RbInPH (P63mc)

This crystal was built from RbAlPH (P63mc; itself a constructed crystal) by replacing Al by In.

We optimised the atoms and lattice with plane-wave r2SCAN in our DFT code, keeping the symmetry. We then ran the hybrid HSE06 (our DFT code) on the result. For comparison we relaxed it with PBEsol (our DFT code).

Computing times, on virtual CPUs of a shared AMD EPYC server
Method | k-points | One run
r2SCAN (our DFT code) | 7×7×2 | 33 s on 1 CPU
PBEsol (our DFT code) | 7×7×2 | 26 s on 1 CPU
r2SCAN+D3(BJ) (our DFT code) | 7×7×2 | 96 s on 1 CPU
mBEEF (VASP) | 7×7×2 | not given
M05-2X (VASP) | 4×4×1 | not given
HSE06 (our DFT code) | 4×4×1 | 32 s on 1 CPU
One run is the wall time to compute the 8-atom cell from scratch, at fixed geometry with those k-points, plus any analysis of its bands, orbitals and charges, which differs between methods.

The formation energy's elemental references include orthorhombic P.

The crystal is hexagonal (P63mc). Its primitive cell in JSON:
{"lattice_angstrom": [[-2.1138, -3.6612, 0.0], [4.2276, 0.0, 0.0], [0.0, 0.0, 12.8885]], "species": ["H", "H", "In", "In", "P", "P", "Rb", "Rb"], "fractional": [[0.0, 0.0, 0.1012], [0.0, 0.0, 0.6012], [0.0, 0.0, 0.243], [0.0, 0.0, 0.743], [0.3333, 0.6667, 0.3089], [0.6667, 0.3333, 0.8089], [0.3333, 0.6667, 0.9979], [0.6667, 0.3333, 0.4979]]}

Rb has 3 H at 2.78 Å; In has 1 H at 1.83 and 3 P at 2.58 Å.

Property | r2SCAN | HSE06 | PBEsol
Band gap (eV) | 1.69 | 2.07 | 1.30
Formation energy (eV/atom) | −0.424 | n/a | −0.304
Volume per atom (Å³) | 24.94 | n/a | 24.22
Mean static permittivity | 9.1 | n/a | n/a
Bulk modulus (GPa) | n/a | n/a | 33
Harmonic-mean electron mass (m_e) | 0.143 | n/a | 0.121

In r2SCAN the gap is direct; the valence edge is mainly P p; the conduction edge is mainly In s and P s. M05-2X typically makes a semiconductor's gap 2.1 eV too wide. The hybrid M05-2X in the program VASP disagrees on the band gap, giving 4.15 eV.

At 0 K, r2SCAN finds no imaginary vibration at the zone centre.